Relaxed surfaces of HfMo7 (C2/m)

Miller indices refer to the conventional cell with roughly a = 5.5 Å, b = 9.0 Å, c = 5.3 Å, beta = 100.1°. A slab's termination, or an adsorbate's site, needn't be the most stable one. Unless it was free, the lattice is the bulk crystal's, which may come from another functional.

A (201) slab (5 Hf and 35 Mo atoms), relaxed in r2SCAN:
40
Lattice="7.8002 0 0 2.6001 7.3541 0 0 0 24.0382" pbc="T T F"
Hf 6.479 4.581 7.348
Mo 3.875 0.088 7.635
Mo 1.372 0.97 7.59
Mo 3.932 2.78 7.606
Mo 1.374 3.624 7.635
Mo 9.019 6.377 7.622
Mo 6.508 1.753 7.656
Mo 3.822 5.551 7.656
Mo 2.577 1.822 9.75
Mo 7.78 2.81 9.74
Mo 5.213 3.686 9.749
Mo 5.243 6.399 9.74
Mo 5.157 0.944 9.772
Mo 2.609 4.547 9.772
Mo 7.805 5.519 9.751
Hf 10.398 7.352 9.784
Mo 1.322 0.935 12.034
Mo 6.543 1.815 12.026
Hf 3.898 2.756 12.019
Mo 9.053 3.698 12.012
Mo 6.474 4.578 12.004
Mo 3.892 5.564 12.026
Mo 9.098 6.433 12.019
Mo 6.504 7.303 12.012
Mo 5.188 0.965 14.266
Mo 2.583 1.826 14.289
Mo 7.816 2.703 14.299
Mo 5.219 3.691 14.289
Mo 2.639 4.569 14.266
Hf 7.799 5.514 14.254
Mo 5.153 6.468 14.299
Mo 10.392 7.348 14.287
Mo 6.422 1.889 16.404
Mo 3.865 2.733 16.432
Mo 9.089 3.759 16.382
Mo 6.424 4.542 16.448
Mo 3.921 5.425 16.404
Mo 9.178 6.49 16.416
Mo 6.574 7.316 16.382
Hf 1.317 0.931 16.69

A (010) slab (3 Hf and 21 Mo atoms), relaxed in r2SCAN with the first 8 atoms held:
24
Lattice="5.2791 0 0 0.9613 5.436 0 0 0 26.3022" pbc="T T F"
Mo 4.306 2.024 12.003
Mo 1.934 3.412 12.003
Mo 1.454 0.694 12.091
Mo 4.787 4.742 12.091
Mo 0 0 14.299
Mo 2.915 1.361 14.299
Hf 0.481 2.718 14.299
Mo 3.325 4.075 14.299
Mo 1.495 0.683 7.59
Mo 4.746 4.753 7.59
Mo 4.311 2.053 7.668
Mo 1.929 3.383 7.668
Hf 0 0 9.787
Mo 2.852 1.361 9.786
Mo 0.481 2.718 9.781
Mo 3.388 4.075 9.786
Mo 1.445 0.686 16.53
Mo 4.795 4.75 16.53
Mo 4.321 1.994 16.603
Mo 1.919 3.442 16.603
Mo 2.809 1.356 18.663
Mo 0.481 2.718 18.662
Mo 3.431 4.08 18.663
Hf 0 0 18.946

A (001) slab (3 Hf and 21 Mo atoms), relaxed in r2SCAN with the first 8 atoms held:
24
Lattice="5.282 0 0 -2.3973 4.7067 0 0 0 29.2846" pbc="T T F"
Mo 2.836 0.401 12.698
Mo -0.93 2.709 12.698
Mo 0.477 0.778 14.021
Mo 1.928 3.145 13.953
Mo 3.334 1.214 15.276
Mo -0.431 3.522 15.276
Mo 0.962 1.57 16.586
Hf 2.404 3.923 16.586
Mo 3.376 1.242 7.688
Mo -0.426 3.571 7.688
Mo 2.433 3.969 8.718
Mo 0.972 1.586 8.769
Mo 3.795 1.965 10.039
Mo 0.028 4.273 10.039
Mo 1.44 2.35 11.372
Hf 2.88 4.699 11.366
Mo 3.87 1.933 17.907
Mo -0.034 4.325 17.907
Mo 1.461 2.384 19.166
Mo 2.882 4.702 19.25
Mo 2.816 0.442 20.471
Mo -0.885 2.71 20.471
Mo 0.458 0.748 21.555
Hf 1.894 3.091 21.804

A (011) slab (5 Hf and 35 Mo atoms), relaxed in r2SCAN:
40
Lattice="5.5204 0 0 -0.9193 10.3994 0 0 0 24.0674" pbc="T T F"
Hf 2.764 3.915 7.376
Mo 0.977 1.361 7.618
Mo 0.012 3.916 7.648
Mo 4.575 6.485 7.645
Mo 1.816 6.604 7.619
Mo 3.687 9.038 7.614
Mo 3.685 1.206 7.667
Mo 0.888 9.061 7.682
Mo 4.571 2.66 9.744
Mo 0.934 5.168 9.716
Hf 0.012 0.007 9.804
Mo 1.841 2.578 9.785
Mo 3.663 5.209 9.783
Mo 0.004 7.758 9.805
Mo 2.776 7.821 9.751
Mo 1.855 10.395 9.802
Mo 3.679 1.283 12.014
Mo 0.009 3.927 11.982
Mo 2.766 3.859 12.022
Hf 1.841 6.499 12.034
Mo 4.601 6.499 12.034
Mo 0.916 9.139 12.045
Mo 0.922 1.316 12.053
Mo 3.673 9.071 12.085
Mo 2.76 0.02 14.282
Mo 1.827 2.603 14.265
Hf 4.589 2.592 14.263
Mo 0.906 5.177 14.317
Mo 3.678 5.24 14.262
Mo 0.019 7.789 14.284
Mo -0.889 10.338 14.324
Mo 2.747 7.83 14.351
Mo 3.625 1.237 16.45
Mo 0.916 1.393 16.401
Mo 2.793 3.937 16.386
Mo 1.866 6.394 16.449
Mo 4.627 6.513 16.423
Mo 3.669 9.082 16.419
Mo -0.005 3.96 16.454
Hf 0.918 9.083 16.691

A (110) slab (3 Hf and 21 Mo atoms), relaxed in r2SCAN with the first 8 atoms held:
24
Lattice="5.282 0 0 -0.4804 5.2572 0 0 0 28.3704" pbc="T T F"
Hf 2.404 4.555 12.154
Mo 0.438 0.535 12.746
Mo 3.361 1.786 13.316
Mo 0.937 2.962 13.934
Mo 3.847 4.205 14.481
Mo 1.955 0.19 15.028
Mo 4.812 1.366 15.646
Mo 2.454 2.618 16.216
Hf -0.396 5.223 7.549
Mo 2.854 1.27 8.273
Mo 0.512 2.435 8.743
Mo 3.373 3.651 9.269
Mo 0.973 4.896 9.811
Mo 4.359 0.888 10.349
Mo 1.905 2.071 11.005
Mo 4.842 3.321 11.575
Hf 0.015 3.842 16.82
Mo 2.87 5.092 17.407
Mo 1.014 1.069 17.958
Mo 3.84 2.261 18.635
Mo 1.435 3.531 19.213
Mo 4.31 4.789 19.644
Mo 2.314 0.733 20.14
Mo 0.011 1.813 20.645

A (021) slab (6 Hf and 42 Mo atoms), relaxed in r2SCAN:
48
Lattice="5.5204 0 0 -1.8386 13.7557 0 0 0 25.2564" pbc="T T F"
Mo 2.777 11.517 7.718
Mo -0.005 11.651 7.778
Mo 3.609 9.309 8.52
Mo 0.82 9.376 8.475
Mo 1.764 2.511 8.643
Mo 4.558 2.62 8.569
Hf 0.022 0.023 9.07
Hf 1.811 6.808 9.055
Mo 2.789 0.02 9.229
Mo 4.579 6.888 9.334
Mo -0.024 4.507 10.048
Mo 2.769 4.414 10.134
Mo -0.883 11.292 10.112
Mo 1.897 11.314 10.053
Mo 3.749 1.944 10.871
Mo 0.953 1.981 10.917
Mo 0.017 8.784 10.895
Mo 2.751 8.856 10.943
Mo 3.655 6.44 11.722
Mo 0.022 13.326 11.727
Mo 0.935 6.38 11.8
Mo 2.8 13.268 11.782
Mo 1.841 3.929 12.628
Hf 4.601 3.929 12.628
Hf 0.922 10.807 12.628
Mo 3.682 10.807 12.628
Mo 0.027 1.418 13.535
Mo 2.747 1.478 13.456
Mo -0.957 8.345 13.475
Mo 1.821 8.288 13.529
Mo 2.729 5.877 14.339
Mo -0.908 12.758 14.314
Mo -0.067 5.914 14.385
Mo 1.826 12.83 14.362
Mo 0.913 3.445 15.123
Mo 2.726 10.322 15.145
Mo 3.705 3.351 15.208
Mo -0.054 10.3 15.204
Mo 4.623 0.971 15.923
Mo 0.892 7.838 16.028
Hf 1.87 1.05 16.201
Hf 3.66 7.835 16.186
Mo 1.918 5.348 16.613
Mo 4.644 5.238 16.688
Mo 3.754 12.305 16.737
Mo 1.023 12.238 16.781
Mo 1.848 9.963 17.479
Mo -0.933 10.097 17.539

A (11-1) slab (6 Hf and 42 Mo atoms), relaxed in r2SCAN:
48
Lattice="5.282 0 0 -0.4733 13.025 0 0 0 26.2709" pbc="T T F"
Mo 3.287 11.292 7.683
Mo 3.481 3.727 8.219
Mo 0.318 10.29 8.167
Mo 2.8 9.124 8.516
Mo 0.449 2.737 8.607
Mo 2.87 1.392 8.978
Mo -0.176 7.856 9.004
Hf 0.047 0.03 9.216
Hf 2.331 6.449 9.169
Mo 1.995 11.737 9.838
Mo 4.844 5.265 9.875
Mo 1.946 3.959 10.357
Mo 4.309 10.485 10.373
Mo 4.408 2.664 10.791
Mo 1.452 9.163 10.765
Mo 1.478 1.402 11.245
Mo 3.813 7.903 11.246
Mo 0.952 6.659 11.725
Mo 3.844 0.148 11.757
Mo 3.364 5.414 12.162
Mo 0.482 11.926 12.176
Mo 0.453 4.13 12.69
Mo 2.835 10.634 12.668
Hf 2.897 2.836 13.14
Hf -0.006 9.347 13.131
Mo 0.057 1.548 13.603
Mo 2.439 8.053 13.581
Mo 2.41 0.256 14.095
Mo 4.81 6.769 14.109
Mo 1.94 5.524 14.546
Mo 4.33 12.035 14.514
Mo 4.361 4.28 15.025
Mo 1.414 10.781 15.026
Mo 1.44 3.02 15.506
Mo 3.766 9.519 15.48
Mo 3.865 1.697 15.898
Mo 0.945 8.224 15.914
Mo 0.897 0.446 16.432
Mo 3.33 6.917 16.395
Hf 0.561 5.734 17.102
Hf 2.845 12.152 17.055
Mo 3.068 4.327 17.267
Mo 0.022 10.79 17.293
Mo 2.442 9.446 17.664
Mo 0.092 3.059 17.754
Mo 2.574 1.892 18.104
Mo 4.693 8.455 18.052
Mo 4.887 0.891 18.588

A (20-1) slab (4 Hf and 28 Mo atoms), relaxed in r2SCAN with the first 16 atoms held:
32
Lattice="7.1199 0 0 -1.423 6.9763 0 0 0 24.1451" pbc="T T F"
Mo 3.594 0.029 10.102
Mo 1.396 1.711 10.141
Mo 6.387 3.449 10.102
Mo 4.299 5.267 10.141
Mo 6.389 0.597 11.441
Mo 4.276 2.323 11.422
Mo 2.163 4.048 11.403
Hf 0.004 5.811 11.422
Mo 2.164 1.196 12.743
Mo 0.036 2.934 12.704
Mo 4.958 4.617 12.743
Mo 2.829 6.355 12.704
Hf 4.989 1.74 14.024
Mo 2.831 3.503 14.043
Mo 0.718 5.228 14.024
Mo -1.395 6.953 14.005
Mo 2.873 0.394 7.713
Mo 5.885 4.082 7.713
Mo 0.774 2.242 7.78
Mo 3.654 5.77 7.78
Hf 3.594 2.88 8.714
Mo 5.763 1.108 8.843
Mo -0.648 6.344 8.806
Mo 1.442 4.636 8.878
Mo 2.786 0.585 15.331
Mo 0.656 2.298 15.282
Mo 5.681 4.129 15.331
Mo 3.576 5.874 15.282
Mo 3.535 2.927 16.357
Mo -0.815 6.48 16.431
Mo 5.757 1.113 16.468
Hf 1.353 4.71 16.639

A (130) slab (8 Hf and 56 Mo atoms), relaxed in r2SCAN:
64
Lattice="5.2791 0 0 -2.3952 18.63 0 0 0 25.5124" pbc="T T F"
Mo 2.996 16.585 7.708
Mo 2.043 1.832 8.064
Mo 3.433 11.044 8.086
Mo -0.173 15.362 8.33
Mo 3.657 6.019 8.431
Hf 2.354 14.03 8.627
Mo 4.208 0.775 8.656
Hf 0.927 4.757 8.665
Mo 0.437 10.001 8.697
Mo 2.886 8.875 9.135
Mo -0.964 18.157 9.082
Mo 3.39 3.621 9.498
Mo -0.458 12.872 9.478
Mo 1.439 16.918 9.713
Mo -0.07 7.591 9.77
Mo 0.511 2.381 10.089
Mo 1.941 11.67 10.098
Mo 2.398 6.459 10.474
Mo -1.423 15.75 10.486
Mo 2.87 1.203 10.855
Mo -0.967 10.501 10.859
Mo -0.455 5.234 11.146
Mo 0.977 14.544 11.103
Hf -2.381 18.623 11.439
Hf 1.458 9.298 11.467
Mo 1.924 4.075 11.692
Mo 3.369 13.373 11.675
Mo 3.897 8.106 12.115
Mo 0.047 17.436 12.125
Mo 4.316 2.841 12.408
Mo 0.474 12.162 12.403
Mo 2.394 16.252 12.731
Mo 0.97 6.934 12.782
Mo 1.443 1.716 13.105
Mo 2.891 11.024 13.109
Mo 3.317 5.75 13.388
Mo -0.532 15.081 13.397
Mo 3.836 0.482 13.82
Mo -0.004 9.813 13.837
Hf 1.907 13.888 14.046
Hf 0.466 4.564 14.073
Mo 2.388 8.642 14.409
Mo -1.46 17.952 14.367
Mo 2.89 3.353 14.658
Mo -0.947 12.686 14.653
Mo -0.491 7.437 15.026
Mo 0.967 16.728 15.038
Mo -0.03 2.175 15.424
Mo 1.424 11.517 15.415
Mo -1.844 15.595 15.743
Mo 1.925 6.269 15.799
Mo 2.37 0.936 16.015
Mo 3.823 10.314 16.034
Mo 4.328 5.03 16.431
Mo 0.478 14.311 16.377
Mo 2.928 13.186 16.815
Hf 2.438 18.43 16.847
Mo 1.551 3.782 16.856
Hf 1.01 9.157 16.885
Mo -0.292 17.168 17.081
Mo 3.538 7.825 17.183
Mo 3.717 2.725 17.448
Mo -0.068 12.143 17.427
Mo 0.369 6.601 17.805

A (13-1) slab (10 Hf and 70 Mo atoms), relaxed in r2SCAN:
80
Lattice="7.8002 0 0 -2.5882 13.6409 0 0 0 27.146" pbc="T T F"
Hf 0.011 0.021 7.571
Mo 2.591 4.651 8.145
Mo 1.295 11.474 8.124
Mo 6.535 2.38 8.347
Mo 5.256 9.193 8.394
Mo 2.618 0.128 8.575
Mo 1.322 6.895 8.6
Mo 5.241 4.832 8.842
Mo 3.911 11.604 8.831
Mo 1.189 2.477 9.051
Mo -0.088 9.304 9.088
Mo 5.271 0.221 9.317
Mo 4.003 7.038 9.365
Mo -0.009 4.896 9.59
Mo -1.315 11.702 9.559
Hf 2.603 9.397 9.747
Hf 3.886 2.598 9.763
Mo -1.265 7.183 10.191
Mo 0.014 0.379 10.293
Mo 2.605 4.955 10.564
Mo 1.302 11.773 10.55
Mo 6.527 2.731 10.847
Mo 5.227 9.545 10.844
Mo 2.61 0.495 11.114
Mo 1.32 7.304 11.09
Mo 5.17 5.05 11.397
Mo 3.869 11.874 11.419
Mo 1.336 2.836 11.743
Mo 0.036 9.633 11.705
Mo 5.18 0.624 11.999
Mo 3.91 7.442 11.997
Hf 0.007 5.211 12.358
Hf -1.283 12.004 12.357
Mo 3.91 2.952 12.684
Mo 2.611 9.774 12.662
Mo -0.023 0.755 12.977
Mo -1.312 7.585 12.976
Mo 2.657 5.349 13.297
Mo 1.349 12.147 13.301
Mo 6.502 3.096 13.573
Mo 5.208 9.916 13.573
Mo 2.547 0.842 13.849
Mo 1.267 7.685 13.845
Mo 5.228 5.436 14.169
Mo 3.927 12.247 14.17
Mo 1.294 3.239 14.462
Mo 0.005 10.058 14.484
Hf 5.197 0.98 14.788
Hf 3.899 7.828 14.789
Mo 0.024 5.567 15.147
Mo -1.294 12.391 15.149
Mo 3.869 3.355 15.403
Mo 2.58 10.199 15.441
Mo 0.034 1.141 15.749
Mo -1.253 7.958 15.727
Mo 2.595 5.697 16.032
Mo 1.296 12.528 16.056
Mo 6.477 3.46 16.299
Mo 5.189 10.288 16.302
Mo 2.599 1.237 16.582
Mo 1.314 8.059 16.596
Mo 5.191 5.812 16.853
Mo 3.881 12.65 16.955
Hf 1.318 3.593 17.383
Hf 0.012 10.435 17.399
Mo 5.213 1.295 17.556
Mo 3.931 8.131 17.587
Mo -0.067 5.971 17.829
Mo -1.387 12.794 17.781
Mo 4.015 3.714 18.095
Mo 2.704 10.529 18.058
Mo -0.037 1.36 18.304
Mo -1.295 8.228 18.315
Mo 1.294 12.937 18.546
Mo 2.586 6.063 18.571
Mo 6.469 3.811 18.799
Mo 5.16 10.64 18.752
Mo 2.613 1.541 19.001
Mo 1.321 8.358 19.022
Hf 5.193 6.17 19.575

A (11-2) slab (10 Hf and 70 Mo atoms), relaxed in r2SCAN:
80
Lattice="5.282 0 0 0.0141 20.1487 0 0 0 27.1433" pbc="T T F"
Mo 3.836 17.921 7.719
Mo 2.859 1.147 8.046
Mo 2.655 11.177 8.049
Mo 1.998 14.185 8.341
Mo 1.908 4.087 8.366
Hf 0.034 0.017 8.535
Hf 5.205 10.007 8.543
Mo 1.108 7.12 8.633
Mo 0.777 17.199 8.559
Mo 4.233 2.961 8.993
Mo 4.205 13.018 9.003
Mo 3.269 6.092 9.316
Mo 3.353 16.121 9.324
Mo 2.42 9.097 9.619
Mo 2.507 19.124 9.587
Mo 1.443 2.024 9.926
Mo 1.403 12.064 9.925
Mo 0.441 5.046 10.195
Mo 0.459 15.106 10.19
Mo 4.82 8.056 10.534
Mo 4.838 18.161 10.568
Mo 3.827 11.102 10.843
Mo 3.843 1.031 10.867
Hf 2.893 4.04 11.167
Hf 2.91 14.091 11.176
Mo 1.989 7.025 11.439
Mo 1.971 17.11 11.43
Mo 0.944 0.022 11.704
Mo 0.94 10.081 11.686
Mo 0.048 3.013 12.071
Mo 0.043 13.072 12.087
Mo 4.34 6.062 12.378
Mo 4.352 16.128 12.386
Mo 3.325 19.168 12.649
Mo 3.319 9.095 12.652
Mo 2.396 2.008 12.998
Mo 2.388 12.078 13
Mo 1.417 5.076 13.304
Mo 1.43 15.144 13.288
Hf 0.486 8.065 13.565
Hf 0.496 18.136 13.578
Mo 4.833 0.976 13.839
Mo 4.834 11.057 13.855
Mo 3.854 4.044 14.145
Mo 3.876 14.123 14.143
Mo 2.939 7.033 14.494
Mo 2.945 17.106 14.491
Mo 1.912 10.073 14.757
Mo 1.924 20.139 14.765
Mo 0.92 3.039 15.072
Mo 0.939 13.129 15.056
Mo 0.023 6.03 15.439
Mo 0.042 16.12 15.458
Mo 4.293 9.091 15.713
Mo 4.275 19.176 15.704
Hf 3.356 2.013 15.977
Hf 3.354 12.11 15.967
Mo 2.407 5.022 16.276
Mo 2.437 15.099 16.3
Mo 1.426 8.04 16.575
Mo 1.444 18.145 16.61
Mo 0.527 1.007 16.948
Mo 0.523 11.095 16.954
Mo 4.807 4.028 17.218
Mo 4.861 14.137 17.218
Mo 3.844 17.104 17.524
Mo 3.757 7.077 17.556
Mo 2.911 10.08 17.82
Mo 2.995 20.109 17.827
Mo 2.059 13.183 18.14
Mo 2.017 3.092 18.15
Mo 5.156 19.081 18.511
Hf 0.933 6.035 18.609
Mo 0.205 9.002 18.585
Hf 1.059 16.194 18.601
Mo 4.342 1.965 18.777
Mo 4.266 12.016 18.802
Mo 3.391 4.905 19.097
Mo 3.609 15.024 19.095
Mo 2.428 8.28 19.424

A (111) slab (8 Hf and 56 Mo atoms), relaxed in r2SCAN:
64
Lattice="5.282 0 0 -1.4482 15.122 0 0 0 27.9439" pbc="T T F"
Mo 3.616 1.859 7.722
Mo 4.388 6.756 8.111
Mo 1.109 14.598 8.112
Mo 2.934 4.745 8.507
Mo -0.486 12.24 8.512
Mo 1.536 2.375 8.773
Hf 1.888 7.64 8.936
Mo 3.506 10.016 8.877
Hf -1.422 15.118 8.986
Mo 0.455 5.218 9.546
Mo 2.381 12.782 9.545
Mo 4.315 2.905 9.896
Mo 1.05 10.481 9.87
Mo 2.846 0.58 10.346
Mo -0.553 8.135 10.3
Mo -0.029 13.387 10.722
Mo 3.311 5.87 10.757
Mo 1.966 3.499 11.149
Mo 3.89 11.054 11.127
Mo 2.374 8.777 11.531
Mo 0.464 1.212 11.566
Mo 0.982 6.503 11.921
Mo 2.915 14.057 11.937
Hf 1.437 11.701 12.346
Hf 4.798 4.141 12.37
Mo 3.327 1.795 12.795
Mo -0.034 9.353 12.769
Mo 3.836 7.047 13.141
Mo 0.473 14.609 13.154
Mo 2.354 4.758 13.586
Mo -1.015 12.319 13.581
Mo 0.964 2.434 13.979
Mo 2.877 9.996 13.965
Mo 4.856 0.111 14.363
Mo 1.487 7.672 14.358
Mo 0.005 5.382 14.803
Mo 1.92 12.943 14.79
Mo 0.514 10.635 15.149
Mo 3.875 3.077 15.175
Hf 2.404 0.729 15.597
Hf 4.325 8.289 15.574
Mo 2.859 5.927 16.023
Mo -0.522 13.494 16.006
Mo 1.467 3.652 16.413
Mo 3.377 11.218 16.378
Mo -0.05 1.376 16.817
Mo 1.874 8.931 16.795
Mo 0.53 6.56 17.187
Mo 2.422 14.165 17.222
Mo 4.394 4.295 17.644
Mo 0.995 11.85 17.598
Mo -0.474 9.524 18.048
Mo 2.791 1.948 18.074
Mo 3.386 7.212 18.398
Mo 0.011 14.769 18.399
Hf 1.953 4.79 19.007
Hf 3.815 12.433 18.958
Mo 0.335 2.413 19.067
Mo 2.305 10.054 19.171
Mo 4.327 0.19 19.432
Mo 0.907 7.685 19.437
Mo 4.735 5.674 19.833
Mo 1.284 12.954 19.832
Mo 0.225 10.57 20.222

A (100) slab (4 Hf and 28 Mo atoms), relaxed in r2SCAN with the first 12 atoms held:
32
Lattice="5.2791 0 0 0 9.0069 0 0 0 25.1779" pbc="T T F"
Mo 2.845 0 10.885
Mo 2.915 4.503 10.881
Mo 1.454 2.295 11.548
Mo 1.454 6.712 11.548
Hf 0 0 12.242
Mo 0 4.503 12.242
Mo 3.825 2.295 12.936
Mo 3.825 6.712 12.936
Mo 2.434 0 13.599
Mo 2.364 4.503 13.603
Mo 0.973 2.208 14.266
Mo 0.973 6.799 14.266
Mo 4.714 2.223 7.818
Mo 4.714 6.784 7.818
Mo 3.251 4.503 8.334
Mo 3.359 0 8.354
Mo 1.901 2.179 8.904
Mo 1.901 6.828 8.904
Hf 0.478 4.503 9.386
Mo 0.503 0 9.455
Mo 4.3 2.224 10.223
Mo 4.3 6.782 10.223
Hf 4.805 4.503 14.918
Mo 4.815 0 14.977
Mo 3.392 2.198 15.689
Mo 3.392 6.809 15.689
Mo 1.907 0 16.24
Mo 2.007 4.503 16.244
Mo 0.493 2.327 16.808
Mo 0.493 6.68 16.808
Mo 4.319 4.503 17.461
Hf 4.353 0 17.602
